Relaxed structures: PdGe on CdZnTe2(110)

The contact is strained to fit the semiconductor's face, in one or more orientations, and the learned potential PET-MAD chose the terminations. DFT then relaxed each cell, with the semiconductor's middle held.

A periodic cell with two interfaces (Cd28Ge50Pd60Te52Zn24), relaxed in r2SCAN:
214
Lattice="0 6.3763 0 -17.8711 0 0 -0.9374 -3.1896 44.8061" pbc="T T T"
Zn -17.871 0 1.117
Zn -13.403 0 1.117
Zn -8.935 0 1.117
Zn -4.468 0 1.117
Te -15.637 1.464 1.117
Te -11.169 1.464 1.117
Te -6.702 1.464 1.117
Te -2.234 1.464 1.117
Cd -15.637 3.188 3.351
Cd -11.169 3.188 3.351
Cd -6.702 3.188 3.351
Cd -2.234 3.188 3.351
Te -17.871 4.912 3.351
Te -13.403 4.912 3.351
Te -8.935 4.912 3.351
Te -4.468 4.912 3.351
Zn -17.871 0 5.585
Zn -13.403 0 5.585
Zn -8.936 0 5.585
Zn -4.468 0 5.585
Te -15.637 1.465 5.585
Te -11.169 1.465 5.585
Te -6.702 1.465 5.585
Te -2.234 1.465 5.585
Te -17.837 4.852 7.745
Te -8.976 4.856 7.748
Cd -6.715 3.219 7.795
Cd -2.223 3.21 7.803
Te -4.468 4.901 7.773
Cd -15.575 3.122 7.908
Cd -11.238 3.124 7.904
Te -13.406 4.921 7.872
Zn -4.471 0.142 9.834
Zn -17.908 0.02 9.864
Zn -8.906 0.044 9.851
Te -15.646 1.373 10.138
Te -11.169 1.386 10.143
Te -6.706 1.546 10.056
Te -2.233 1.535 10.062
Zn -13.405 -0.162 10.279
Te -17.864 4.899 12.113
Te -8.937 4.942 12.12
Te -13.423 4.441 12.317
Te -4.497 5.37 12.315
Cd -16.599 2.279 12.671
Cd -10.241 2.308 12.68
Cd -6.38 2.356 12.773
Cd -2.628 2.35 12.767
Pd -6.327 -0.126 14.17
Pd -2.7 -0.119 14.184
Pd -16.985 -0.044 14.223
Pd -9.908 -0.046 14.223
Pd -13.439 -0.098 14.29
Pd -8.2 3.736 14.334
Pd -4.501 3.677 14.287
Pd -0.838 3.757 14.332
Pd -15.167 3.928 14.365
Pd -11.71 3.92 14.371
Ge -4.518 1.313 15.099
Ge -8.105 1.352 15.127
Ge -0.917 1.361 15.12
Ge -15.189 1.46 15.083
Ge -11.695 1.461 15.089
Ge -6.329 4.448 15.895
Ge -2.697 4.457 15.909
Ge -16.977 4.556 15.982
Ge -9.912 4.555 15.992
Ge -13.442 4.569 16.053
Pd -6.33 0.535 16.946
Pd -2.714 0.542 16.945
Pd -16.981 0.608 16.981
Pd -13.435 0.627 17.037
Pd -9.902 0.6 16.99
Pd -8.112 3.023 17.044
Pd -4.519 3.006 17.02
Pd -0.91 3.028 17.032
Pd -11.667 3.049 17.081
Pd -15.218 3.053 17.071
Ge -4.523 -0.88 18.042
Ge -8.11 -0.869 18.07
Ge -15.225 -0.821 18.112
Ge -11.655 -0.833 18.119
Ge -0.919 -0.847 18.06
Ge -2.719 2.311 18.749
Ge -17.008 2.33 18.798
Ge -13.44 2.328 18.839
Ge -9.883 2.313 18.809
Ge -6.317 2.3 18.756
Pd -17.025 -0.116 19.841
Pd -6.31 -0.134 19.827
Pd -2.744 -0.127 19.812
Pd -4.526 3.778 19.841
Pd -0.943 3.803 19.848
Pd -13.431 -0.123 19.88
Pd -9.866 -0.128 19.869
Pd -15.218 3.804 19.886
Pd -11.652 3.794 19.902
Pd -8.097 3.784 19.874
Ge -4.531 1.333 20.916
Ge -0.958 1.343 20.904
Ge -15.227 1.342 20.953
Ge -11.647 1.337 20.983
Ge -8.082 1.336 20.957
Ge -17.028 4.53 21.637
Ge -6.313 4.523 21.636
Ge -2.743 4.523 21.61
Ge -13.428 4.531 21.687
Ge -9.862 4.523 21.677
Pd -17.038 0.616 22.703
Pd -13.442 0.613 22.742
Pd -6.3 0.595 22.72
Pd -2.738 0.605 22.687
Pd -15.23 3.072 22.749
Pd -4.529 3.06 22.723
Pd -0.954 3.065 22.708
Pd -9.861 0.59 22.754
Pd -11.642 3.06 22.783
Pd -8.084 3.054 22.767
Ge -0.949 -0.86 23.747
Ge -15.248 -0.86 23.79
Ge -11.668 -0.882 23.846
Ge -8.075 -0.89 23.839
Ge -4.509 -0.875 23.779
Ge -13.465 2.336 24.533
Ge -6.281 2.318 24.523
Ge -17.033 2.366 24.476
Ge -2.734 2.356 24.467
Ge -9.867 2.303 24.557
Pd -6.277 -0.167 25.546
Pd -17.04 -0.138 25.509
Pd -2.722 -0.143 25.504
Pd -0.952 3.815 25.547
Pd -13.475 -0.164 25.557
Pd -9.872 -0.188 25.575
Pd -8.061 3.721 25.646
Pd -15.276 3.793 25.605
Pd -4.487 3.788 25.596
Pd -11.674 3.724 25.654
Ge -0.947 1.38 26.525
Ge -15.282 1.365 26.599
Ge -4.473 1.363 26.597
Ge -11.692 1.261 26.694
Ge -8.06 1.26 26.692
Ge -9.874 -1.881 27.5
Ge -13.471 -1.837 27.466
Ge -6.28 -1.836 27.463
Ge -17.069 -1.73 27.498
Ge -2.689 -1.73 27.496
Pd -17.092 0.73 28.21
Pd -2.668 0.731 28.213
Pd -9.876 0.485 28.307
Pd -13.564 0.552 28.258
Pd -6.19 0.551 28.253
Pd -0.944 3.086 28.291
Pd -15.278 3.14 28.361
Pd -11.694 3.062 28.421
Pd -8.057 3.061 28.42
Pd -4.477 3.138 28.359
Cd -11.755 -0.835 29.82
Cd -7.998 -0.836 29.82
Cd -15.618 -0.885 29.896
Cd -4.142 -0.887 29.895
Te -0.941 1.249 30.263
Te -9.874 2.177 30.28
Te -14.334 1.745 30.468
Te -5.424 1.744 30.465
Zn -0.942 3.047 32.278
Te -16.567 -1.801 32.422
Te -3.188 -1.801 32.421
Te -12.109 -1.629 32.535
Te -7.645 -1.63 32.535
Zn -14.303 3.235 32.73
Zn -5.45 3.234 32.73
Zn -9.878 3.339 32.759
Cd -16.627 -0.037 34.63
Cd -3.122 -0.038 34.631
Te -0.94 1.74 34.673
Cd -12.118 0.055 34.788
Cd -7.634 0.055 34.787
Te -14.38 1.693 34.845
Te -9.876 1.742 34.835
Te -5.371 1.691 34.845
Te -16.599 -1.7 36.95
Te -12.12 -1.717 36.987
Te -7.63 -1.718 36.987
Te -3.151 -1.7 36.95
Zn -14.377 3.216 37.023
Zn -9.875 3.225 37.036
Zn -5.374 3.215 37.022
Zn -0.939 3.167 36.956
Cd -16.575 -0.001 39.221
Cd -12.107 -0.001 39.221
Cd -7.639 -0.001 39.221
Cd -3.171 -0.001 39.221
Te -14.341 1.722 39.221
Te -9.873 1.722 39.221
Te -5.405 1.722 39.221
Te -0.937 1.722 39.221
Te -16.575 -1.725 41.455
Te -12.107 -1.725 41.455
Te -7.639 -1.725 41.455
Te -3.171 -1.725 41.455
Zn -14.341 3.187 41.455
Zn -9.873 3.187 41.455
Zn -5.405 3.187 41.455
Zn -0.937 3.187 41.455
Cd -16.575 -0.001 43.689
Cd -12.107 -0.001 43.689
Cd -7.639 -0.001 43.689
Cd -3.171 -0.001 43.689
Te -14.341 1.722 43.689
Te -9.873 1.722 43.689
Te -5.405 1.722 43.689
Te -0.937 1.722 43.689

A periodic cell with two interfaces (Cd20Ge31Pd36Te39Zn18), relaxed in r2SCAN:
144
Lattice="0 6.3763 0 -13.4033 0 0 4.1014 -3.2771 41.2537" pbc="T T T"
Zn -8.936 0 1.117
Zn -4.468 0 1.117
Zn 0 0 1.117
Te -11.169 1.464 1.117
Te -6.702 1.464 1.117
Te -2.234 1.464 1.117
Cd -11.169 3.188 3.351
Cd -6.702 3.188 3.351
Cd -2.234 3.188 3.351
Te -8.936 4.912 3.351
Te -4.468 4.912 3.351
Te 0 4.912 3.351
Zn -8.935 0 5.585
Zn -4.468 0 5.585
Zn 0 0 5.585
Te -11.169 1.464 5.585
Te -6.702 1.464 5.585
Te -2.234 1.464 5.585
Te 0.048 4.848 7.719
Cd -6.772 3.184 7.831
Cd -2.21 3.19 7.819
Te -8.99 4.91 7.824
Te -4.492 4.859 7.782
Cd -11.153 3.068 7.922
Zn -4.489 0.111 9.846
Zn 0.158 -0.053 9.886
Zn -9.109 0.022 10.033
Te -2.165 1.363 9.965
Te -6.78 1.443 10.057
Te -11.208 1.571 10.322
Te 0.167 4.662 11.994
Cd -2.045 2.947 12.289
Te -9.119 4.827 12.265
Te -4.503 5.196 12.285
Cd -6.865 3.053 12.396
Pd -11.169 3.315 13.333
Pd -1.252 -0.077 13.563
Cd 1.299 0.741 13.617
Pd -7.706 0.119 13.804
Pd -4.415 3.034 13.768
Ge -5.337 0.773 14.111
Ge -9.453 1.813 14.336
Ge -2.652 1.565 14.607
Pd -10.165 -0.711 14.97
Pd -0.292 2.487 14.987
Pd -7.037 2.471 15.105
Pd -3.574 -0.802 15.166
Ge -1.144 4.827 15.501
Ge -7.826 4.798 15.578
Ge -11.771 3.893 15.718
Ge -5.165 3.88 16.039
Pd 0.714 -0.093 16.438
Pd -6.048 -0.042 16.489
Pd -9.412 3.139 16.568
Pd -2.72 3.158 16.582
Ge -10.31 0.72 16.954
Ge -3.607 0.709 17.125
Ge -0.816 1.645 17.322
Ge -7.576 1.66 17.499
Pd 1.559 2.433 17.931
Pd -8.487 -0.77 17.971
Pd -1.756 -0.793 17.989
Pd -5.171 2.385 18.11
Ge 0.683 4.817 18.454
Ge -6.077 4.865 18.607
Ge -10.014 3.886 18.945
Ge -3.328 3.897 18.956
Pd -10.921 -0.044 19.414
Pd -0.906 3.112 19.416
Pd -4.204 -0.068 19.558
Pd -7.587 3.137 19.575
Ge -1.766 0.709 20.036
Ge -8.485 0.674 20.073
Ge 0.978 1.684 20.386
Ge -5.779 1.629 20.534
Pd 0.068 -0.798 20.883
Pd -10.006 2.413 21.03
Pd -3.326 2.381 21.016
Pd -6.642 -0.778 21.077
Ge -10.921 -1.508 21.5
Ge -4.221 -1.563 21.605
Ge -1.469 3.881 21.878
Ge -8.208 3.899 22.038
Pd -2.327 -0.065 22.466
Pd -9.065 -0.041 22.474
Pd 0.969 3.148 22.51
Pd -5.788 3.117 22.571
Ge 0.088 0.712 22.965
Ge -6.717 0.703 23.258
Ge -10.63 1.639 23.445
Ge -3.919 1.6 23.463
Pd -4.814 -0.753 23.898
Pd 1.957 -0.722 23.903
Pd -1.536 2.404 23.87
Pd -8.227 2.509 24.122
Ge -2.429 -1.618 24.497
Ge -9.087 -1.388 24.697
Ge 0.249 3.984 24.849
Ge -6.396 4.052 24.987
Pd -0.606 -0.117 25.252
Pd -4.151 3.214 25.284
Pd -10.787 3.275 25.298
Pd -7.208 -0.066 25.692
Cd 2.002 -0.224 26.617
Te -9.15 1.63 26.732
Te -0.088 2.008 26.751
Cd -2.776 -0.202 26.897
Te -5.061 1.382 26.956
Te -7.054 -1.654 28.7
Te 1.932 -1.776 28.987
Zn -9.141 3.179 29.003
Te -2.695 -1.928 29.09
Zn -5.053 3.043 29.068
Zn -0.352 3.237 29.176
Cd -7.076 -0.177 31.083
Cd -2.648 -0.074 31.22
Cd 1.93 -0.045 31.219
Te -0.36 1.604 31.245
Te -9.247 1.661 31.191
Te -4.888 1.615 31.287
Te -7.075 -1.789 33.413
Te -2.602 -1.813 33.448
Te 1.88 -1.809 33.427
Zn -9.282 3.101 33.44
Zn -4.854 3.119 33.468
Zn -0.363 3.114 33.453
Cd -7.068 -0.089 35.669
Cd -2.6 -0.089 35.669
Cd 1.867 -0.089 35.669
Te -9.302 1.635 35.669
Te -4.834 1.635 35.669
Te -0.366 1.635 35.669
Te -7.068 -1.813 37.903
Te -2.6 -1.813 37.903
Te 1.867 -1.813 37.903
Zn -9.302 3.099 37.903
Zn -4.834 3.099 37.903
Zn -0.366 3.099 37.903
Cd -7.068 -0.089 40.137
Cd -2.6 -0.089 40.137
Cd 1.867 -0.089 40.137
Te -9.302 1.635 40.137
Te -4.834 1.635 40.137
Te -0.366 1.635 40.137

A periodic cell with two interfaces (Cd21Ge32Pd40Te39Zn18), relaxed in r2SCAN:
150
Lattice="0 6.3763 0 -13.4033 0 0 5.924 0.0703 42.5229" pbc="T T T"
Te -11.169 1.464 1.117
Te -6.702 1.464 1.117
Te -2.234 1.464 1.117
Zn -8.935 6.376 1.117
Zn -4.468 6.376 1.117
Zn 0 6.376 1.117
Cd -11.169 3.188 3.351
Cd -6.702 3.188 3.351
Cd -2.234 3.188 3.351
Te -8.935 4.912 3.351
Te -4.468 4.912 3.351
Te 0 4.912 3.351
Te -11.169 1.465 5.585
Te -6.702 1.465 5.585
Te -2.234 1.465 5.585
Zn -8.935 6.376 5.585
Zn -4.468 6.376 5.585
Zn 0 6.376 5.585
Cd -11.159 3.211 7.832
Cd -6.724 3.183 7.827
Cd -2.213 3.186 7.823
Te -8.92 4.912 7.807
Te -4.468 4.89 7.786
Te -0.008 4.901 7.79
Zn -4.462 0.17 9.824
Te -11.164 1.305 9.933
Te -6.719 1.532 10.112
Te -2.207 1.538 10.107
Zn -8.87 6.287 10.112
Zn -0.059 6.294 10.068
Te -9.11 4.668 12.247
Te 0.182 4.694 12.21
Te -4.459 5.538 12.353
Cd -11.273 2.074 12.551
Cd -6.275 2.524 12.748
Cd -2.64 2.54 12.742
Pd 0.622 0.132 14.225
Pd -9.49 0.121 14.257
Pd -6.155 0.129 14.275
Pd -2.751 0.132 14.265
Pd -11.133 4.122 14.336
Pd -4.457 3.902 14.365
Pd -1.093 4.055 14.436
Pd -7.787 4.052 14.454
Ge -4.45 1.606 15.232
Ge -11.137 1.687 15.238
Ge -7.835 1.662 15.218
Ge -1.05 1.659 15.177
Ge -9.495 4.814 16.093
Ge -6.11 4.798 16.098
Ge -2.775 4.793 16.074
Ge 0.609 4.822 16.069
Pd -9.493 0.811 17.122
Pd -6.103 0.813 17.115
Pd -2.755 0.803 17.103
Pd 0.572 0.81 17.097
Pd -7.801 3.259 17.202
Pd -4.431 3.261 17.189
Pd -1.083 3.257 17.181
Pd 2.241 3.271 17.195
Ge -7.783 5.715 18.283
Ge -4.42 5.695 18.312
Ge -1.097 5.686 18.29
Ge 2.222 5.689 18.315
Ge -9.488 2.489 19.001
Ge -6.1 2.493 18.998
Ge -2.749 2.463 18.997
Ge 0.564 2.456 19.004
Pd -9.501 0.088 20.081
Pd -6.087 0.085 20.112
Pd -2.738 0.084 20.144
Pd 0.553 0.079 20.142
Pd -7.801 4.02 20.104
Pd -1.094 3.995 20.145
Pd -4.396 4.003 20.161
Pd 2.217 4 20.159
Ge -7.79 1.617 21.173
Ge 2.229 1.598 21.25
Ge -4.413 1.603 21.279
Ge -1.1 1.649 21.307
Ge -6.096 4.749 21.932
Ge -9.484 4.766 21.917
Ge -2.732 4.782 22.003
Ge 0.541 4.776 22.003
Pd -9.43 0.834 22.992
Pd -6.149 0.822 23.017
Pd -2.719 0.825 23.149
Pd 0.539 0.829 23.104
Pd -7.808 3.255 23.068
Pd -4.422 3.272 23.146
Pd 2.257 3.264 23.098
Pd -1.092 3.307 23.258
Ge -7.815 5.624 24.098
Ge 2.303 5.694 24.082
Ge -4.473 5.698 24.168
Ge -1.071 5.73 24.377
Ge -9.453 2.349 25.016
Ge -6.173 2.384 24.991
Ge 0.618 2.431 25.092
Ge -2.79 2.479 25.113
Pd -6.201 0.042 25.813
Pd 2.355 3.988 25.846
Pd -9.453 6.41 25.817
Pd 0.791 0.067 25.915
Pd -7.798 3.933 25.914
Pd -4.587 3.996 25.943
Pd -2.904 0.106 25.983
Pd -1.081 4 26.111
Cd -1.01 1.548 27.41
Cd -4.699 1.68 27.452
Te -7.779 5.709 27.881
Cd 3.817 3.251 27.984
Te -3.022 4.779 28.027
Te 1.106 4.868 28.071
Zn 1.471 0.093 30.195
Te -5.172 1.521 30.238
Te -0.813 1.458 30.226
Te 3.678 1.631 30.254
Zn -3.014 6.318 30.304
Zn -7.453 0.226 30.416
Cd -0.742 3.268 32.406
Cd -5.234 3.283 32.454
Cd 3.652 3.301 32.518
Te -2.993 4.939 32.548
Te -7.483 4.981 32.496
Te 1.457 5.026 32.464
Zn -7.472 0.076 34.72
Zn -3.002 0.094 34.726
Zn 1.441 0.08 34.715
Te -5.247 1.544 34.687
Te 3.689 1.532 34.71
Te -0.772 1.561 34.678
Cd -5.245 3.258 36.938
Cd -0.778 3.258 36.938
Cd 3.69 3.258 36.938
Te -7.479 4.982 36.938
Te -3.012 4.982 36.938
Te 1.456 4.982 36.938
Zn -7.479 0.07 39.172
Zn -3.012 0.07 39.172
Zn 1.456 0.07 39.172
Te -5.245 1.535 39.172
Te -0.778 1.535 39.172
Te 3.69 1.535 39.172
Cd -5.245 3.258 41.406
Cd -0.778 3.258 41.406
Cd 3.69 3.258 41.406
Te -7.479 4.982 41.406
Te -3.012 4.982 41.406
Te 1.456 4.982 41.406

A periodic cell with two interfaces (Cd28Ge50Pd54Te52Zn24), relaxed in r2SCAN:
208
Lattice="0 6.3763 0 -17.8711 0 0 -8.2686 -1.6709 44.318" pbc="T T T"
Zn -17.871 0 1.117
Zn -13.403 0 1.117
Zn -8.935 0 1.117
Zn -4.468 0 1.117
Te -15.637 1.464 1.117
Te -11.169 1.464 1.117
Te -6.702 1.464 1.117
Te -2.234 1.464 1.117
Cd -15.637 3.188 3.351
Cd -11.169 3.188 3.351
Cd -6.702 3.188 3.351
Cd -2.234 3.188 3.351
Te -17.871 4.912 3.351
Te -13.403 4.912 3.351
Te -8.935 4.912 3.351
Te -4.468 4.912 3.351
Zn -17.871 0 5.585
Zn -13.403 0 5.585
Zn -8.935 0 5.585
Zn -4.468 0 5.585
Te -15.637 1.465 5.585
Te -11.169 1.465 5.585
Te -6.702 1.465 5.585
Te -2.234 1.465 5.585
Cd -6.698 3.193 7.829
Cd -2.248 3.207 7.81
Te -17.845 4.856 7.769
Te -13.407 4.887 7.781
Te -8.944 4.893 7.785
Te -4.479 4.94 7.814
Cd -15.599 3.114 7.895
Cd -11.196 3.151 7.878
Zn -17.852 -0.015 9.939
Zn -8.94 0.094 9.914
Zn -4.514 0.112 9.995
Te -2.21 1.474 10.029
Zn -13.336 -0.144 10.086
Te -15.596 1.361 10.116
Te -11.188 1.45 10.125
Te -6.729 1.582 10.144
Te -13.255 4.352 12.049
Te -9.162 5.024 12.144
Cd -19.935 3.326 12.191
Te -4.485 4.906 12.15
Te -17.719 5.037 12.241
Cd -15.797 3.023 12.47
Cd -6.782 3.313 12.509
Cd -10.938 2.704 12.795
Ge -8.314 1.735 14.014
Pd -10.238 0.196 14.101
Pd -7.342 5.742 14.119
Ge -14.441 1.445 14.208
Ge -20.39 1.629 14.167
Pd -19.387 5.708 14.223
Pd -4.426 0.058 14.268
Pd -13.282 5.719 14.275
Ge -18.096 0.897 15.593
Ge -12.086 0.941 15.635
Pd -16.171 2.484 15.597
Pd -10.203 2.553 15.627
Ge -15.17 4.904 15.598
Ge -6.224 0.913 15.706
Ge -9.18 4.92 15.668
Pd -4.273 2.455 15.842
Pd -13.267 3.206 15.803
Pd -7.308 3.252 15.836
Ge -3.27 4.862 15.787
Pd -19.254 3.21 15.85
Ge -17.336 4.029 17.261
Ge -11.422 4.036 17.298
Pd -13.296 5.721 17.332
Pd -7.345 -0.643 17.401
Pd -16.29 0.073 17.355
Pd -10.314 0.078 17.384
Ge -14.421 1.736 17.408
Ge -8.461 1.749 17.424
Ge -5.472 4.04 17.372
Pd -19.201 5.704 17.378
Pd -4.367 0.02 17.514
Ge -20.334 1.674 17.458
Ge -18.08 0.817 19.103
Ge -12.166 0.843 19.066
Ge -6.207 0.86 19.12
Pd -4.298 2.548 19.102
Pd -16.231 2.567 19.075
Pd -10.297 2.558 19.083
Pd -19.165 3.235 19.108
Pd -13.266 3.253 19.123
Pd -7.32 3.264 19.118
Ge -21.005 4.92 19.13
Ge -15.105 4.958 19.051
Ge -9.186 4.953 19.093
Pd -13.296 -0.63 20.813
Pd -7.373 -0.645 20.825
Pd -16.248 0.062 20.78
Pd -10.347 0.07 20.8
Pd -4.341 0.068 20.77
Ge -20.326 1.753 20.825
Ge -14.407 1.772 20.835
Ge -8.475 1.752 20.814
Ge -17.36 4.028 20.83
Ge -11.44 4.04 20.811
Ge -5.49 4.042 20.801
Pd -19.22 -0.65 20.868
Ge -6.167 0.844 22.503
Ge -12.14 0.852 22.548
Pd -10.298 2.539 22.52
Pd -4.316 2.541 22.481
Pd -7.326 3.248 22.509
Pd -13.259 3.276 22.532
Ge -21.098 4.96 22.538
Ge -18.032 0.844 22.56
Pd -16.204 2.554 22.559
Pd -19.199 3.249 22.556
Ge -15.109 4.994 22.564
Ge -9.191 4.978 22.559
Pd -7.319 -0.651 24.229
Pd -19.276 -0.636 24.239
Ge -20.403 1.769 24.245
Ge -5.468 4.023 24.197
Ge -17.366 4.078 24.243
Ge -11.402 4.058 24.241
Pd -13.259 -0.607 24.261
Pd -22.271 0.063 24.268
Pd -10.322 0.078 24.343
Ge -8.463 1.776 24.251
Pd -16.213 0.056 24.362
Ge -14.382 1.813 24.36
Ge -18.086 0.94 25.883
Pd -22.243 2.551 25.922
Pd -16.236 2.606 25.911
Ge -21.093 4.899 25.934
Ge -6.249 0.852 26.018
Ge -12.209 0.963 26.038
Pd -10.241 2.57 25.965
Pd -7.255 3.204 25.991
Pd -19.199 3.255 25.983
Pd -13.133 3.322 25.973
Ge -15.01 4.919 26.03
Ge -9.029 4.927 25.963
Pd -19.31 -0.567 27.403
Pd -16.417 0.002 27.428
Pd -22.285 0.101 27.436
Pd -10.327 0.06 27.373
Pd -13.234 -0.59 27.623
Ge -20.466 1.755 27.608
Ge -11.333 4.17 27.62
Ge -8.542 1.702 27.697
Ge -17.485 4.122 27.681
Ge -5.291 4.178 27.694
Pd -7.288 -0.644 27.751
Pd -15.071 3.751 28.372
Cd -14.727 1.061 29.232
Cd -18.274 0.662 29.506
Cd -11.617 0.827 29.539
Cd -6.066 1.143 29.535
Te -7.985 3.63 29.622
Te -21.775 3.088 29.824
Te -12.803 3.451 29.871
Te -17.043 3.108 30.163
Te -19.44 -0.217 31.953
Te -6.068 -0.218 32.028
Te -14.954 -0.102 31.976
Te -10.51 -0.148 31.982
Zn -21.711 4.686 31.99
Zn -8.301 4.673 32.066
Zn -12.748 4.813 32.218
Zn -17.166 4.812 32.257
Cd -23.891 1.529 34.241
Cd -19.442 1.526 34.196
Cd -14.967 1.532 34.26
Cd -10.514 1.53 34.25
Te -12.741 3.248 34.329
Te -8.275 3.234 34.283
Te -21.664 3.257 34.253
Te -17.2 3.24 34.361
Te -23.902 -0.196 36.485
Te -19.448 -0.179 36.467
Te -14.971 -0.196 36.496
Te -10.498 -0.196 36.488
Zn -21.669 4.708 36.503
Zn -12.734 4.727 36.538
Zn -8.263 4.714 36.51
Zn -17.218 4.74 36.551
Cd -23.906 1.517 38.733
Cd -19.438 1.517 38.733
Cd -14.97 1.517 38.733
Cd -10.502 1.517 38.733
Te -21.672 3.241 38.733
Te -17.204 3.241 38.733
Te -12.736 3.241 38.733
Te -8.269 3.241 38.733
Te -23.906 -0.206 40.967
Te -19.438 -0.206 40.967
Te -14.97 -0.206 40.967
Te -10.502 -0.206 40.967
Zn -21.672 4.705 40.967
Zn -17.204 4.705 40.967
Zn -12.736 4.705 40.967
Zn -8.269 4.705 40.967
Cd -23.906 1.517 43.201
Cd -19.438 1.517 43.201
Cd -14.97 1.517 43.201
Cd -10.502 1.517 43.201
Te -21.672 3.241 43.201
Te -17.204 3.241 43.201
Te -12.736 3.241 43.201
Te -8.269 3.241 43.201
